Relaxed crystal structures

Na3GdI3Br3 (R3), relaxed in r2SCAN+rVV10:
{"group": "R3", "cell": {"a": 7.54, "c": 20.627}, "sites": [["Na", "3a", 0, 0, 0], ["Na", "3a", 0, 0, 0.1723], ["Na", "3a", 0, 0, 0.4781], ["Gd", "3a", 0, 0, 0.6801], ["I", "9b", 0.0179, 0.668, 0.2537], ["Br", "9b", 0, 0.3611, 0.419]]}

K3GdI3Br3 (R3), relaxed in r2SCAN+rVV10:
{"group": "R3", "cell": {"a": 8.232, "c": 21.203}, "sites": [["K", "3a", 0, 0, 0], ["K", "3a", 0, 0, 0.1828], ["K", "3a", 0, 0, 0.4745], ["Gd", "3a", 0, 0, 0.6933], ["I", "9b", 0.0562, 0.6945, 0.2701], ["Br", "9b", 0.022, 0.399, 0.43]]}

Na3GdI3Cl3 (R3), relaxed in r2SCAN+rVV10:
{"group": "R3", "cell": {"a": 7.371, "c": 20.017}, "sites": [["Na", "3a", 0, 0, 0], ["Na", "3a", 0, 0, 0.1645], ["Na", "3a", 0, 0, 0.468], ["Gd", "3a", 0, 0, 0.6823], ["I", "9b", 0.0165, 0.6693, 0.2505], ["Cl", "9b", -0.0001, 0.3669, 0.4152]]}

Li3GdI3Br3 (R3), relaxed in r2SCAN+rVV10:
{"group": "R3", "cell": {"a": 7.158, "c": 19.695}, "sites": [["Li", "3a", 0, 0, 0], ["Li", "3a", 0, 0, 0.1727], ["Li", "3a", 0, 0, 0.4848], ["Gd", "3a", 0, 0, 0.683], ["I", "9b", 0.0032, 0.6627, 0.2512], ["Br", "9b", -0.022, 0.3309, 0.42]]}

K3GdI3Cl3 (R3), relaxed in r2SCAN+rVV10:
{"group": "R3", "cell": {"a": 8.031, "c": 20.728}, "sites": [["K", "3a", 0, 0, 0], ["K", "3a", 0, 0, 0.1727], ["K", "3a", 0, 0, 0.4656], ["Gd", "3a", 0, 0, 0.6957], ["I", "9b", 0.0563, 0.7026, 0.2685], ["Cl", "9b", 0.0252, 0.4035, 0.4263]]}

Na3GdI3Br3 (Cm), relaxed in r2SCAN+rVV10:
{"group": "Cm", "cell": {"a": 7.459, "b": 13.102, "c": 7.345, "beta": 109.09}, "sites": [["Gd", "2a", 0, 0, 0], ["Na", "4b", -0.0116, 0.332, -0.0157], ["Na", "2a", 0.5006, 0, 0.5271], ["I", "2a", 0.7537, 0, 0.2571], ["I", "4b", 0.2413, 0.1655, 0.261], ["Br", "2a", 0.2445, 0, 0.7733], ["Br", "4b", 0.7618, 0.1534, 0.7703]]}

Na3GdI3Br3 (R3), relaxed in r2SCAN+rVV10:
{"group": "R3", "cell": {"a": 7.512, "c": 20.909}, "sites": [["Na", "3a", 0, 0, 0.997], ["Na", "3a", 0, 0, 0.1637], ["Na", "3a", 0, 0, 0.3534], ["Gd", "3a", 0, 0, 0.6753], ["I", "9b", 0.0161, 0.6762, 0.2529], ["Br", "9b", 0.004, 0.3589, 0.4146]]}

Li3GdI3Br3 (Cm), relaxed in r2SCAN+rVV10:
{"group": "Cm", "cell": {"a": 7.158, "b": 12.455, "c": 7.05, "beta": 109.63}, "sites": [["Gd", "2a", 0, 0, 0], ["Li", "4b", 1.0052, 0.3425, 1.0118], ["Li", "2a", 0.5011, 0, 0.5399], ["I", "2a", 0.7603, 0, 0.2838], ["I", "4b", 0.2613, 0.1695, 0.2716], ["Br", "2a", 0.2698, 0, 0.7823], ["Br", "4b", 0.7379, 0.1601, 0.7775]]}
